Relaxed surfaces of Sr2PdBe (R3m)

Miller indices refer to the conventional cell with roughly a = 4.1 Å, c = 23.9 Å. A slab's termination, or an adsorbate's site, needn't be the most stable one. Unless it was free, the lattice is the bulk crystal's, which may come from another functional.

A (0001) slab (1 Be, 1 Pd and 2 Sr atoms), relaxed in RPBE:
4
Lattice="4.133 0 0 -2.0665 3.5793 0 0 0 19.7264" pbc="T T F"
Sr 0 0 7.721
Pd 2.066 1.193 9.862
Be 0 2.386 9.862
Sr 0 0 12.006

A (0001) slab with H added as an adsorbate (3 Be, 1 H, 3 Pd and 6 Sr atoms), relaxed in RPBE with the first 9 atoms held:
13
Lattice="0 7.1585 0 -6.1995 3.5793 0 0 0 19.7264" pbc="T T F"
Sr 0 0 6.471
Sr -2.066 3.579 6.471
Sr -4.133 7.159 6.471
Pd -2.066 1.193 8.612
Be -4.133 2.386 8.612
Be 0 2.386 8.612
Pd -4.133 4.772 8.612
Pd 0 4.772 8.612
Be -2.066 5.965 8.612
Sr -0.001 0.107 10.838
Sr -1.976 3.527 10.837
Sr -4.226 7.105 10.838
H -6.196 5.964 11.868

A (0001) slab with H added as an adsorbate (3 Be, 1 H, 3 Pd and 6 Sr atoms), relaxed in RPBE with the first 9 atoms held:
13
Lattice="0 7.1585 0 -6.1995 3.5793 0 0 0 19.7264" pbc="T T F"
Sr 0 0 6.471
Sr -2.066 3.579 6.471
Sr -4.133 7.159 6.471
Pd -2.066 1.193 8.612
Be -4.133 2.386 8.612
Be 0 2.386 8.612
Pd -4.133 4.772 8.612
Pd 0 4.772 8.612
Be -2.066 5.965 8.612
Sr -0.113 0.065 10.858
Sr -2.066 3.448 10.858
Sr -4.02 7.224 10.858
H -2.066 1.193 11.958
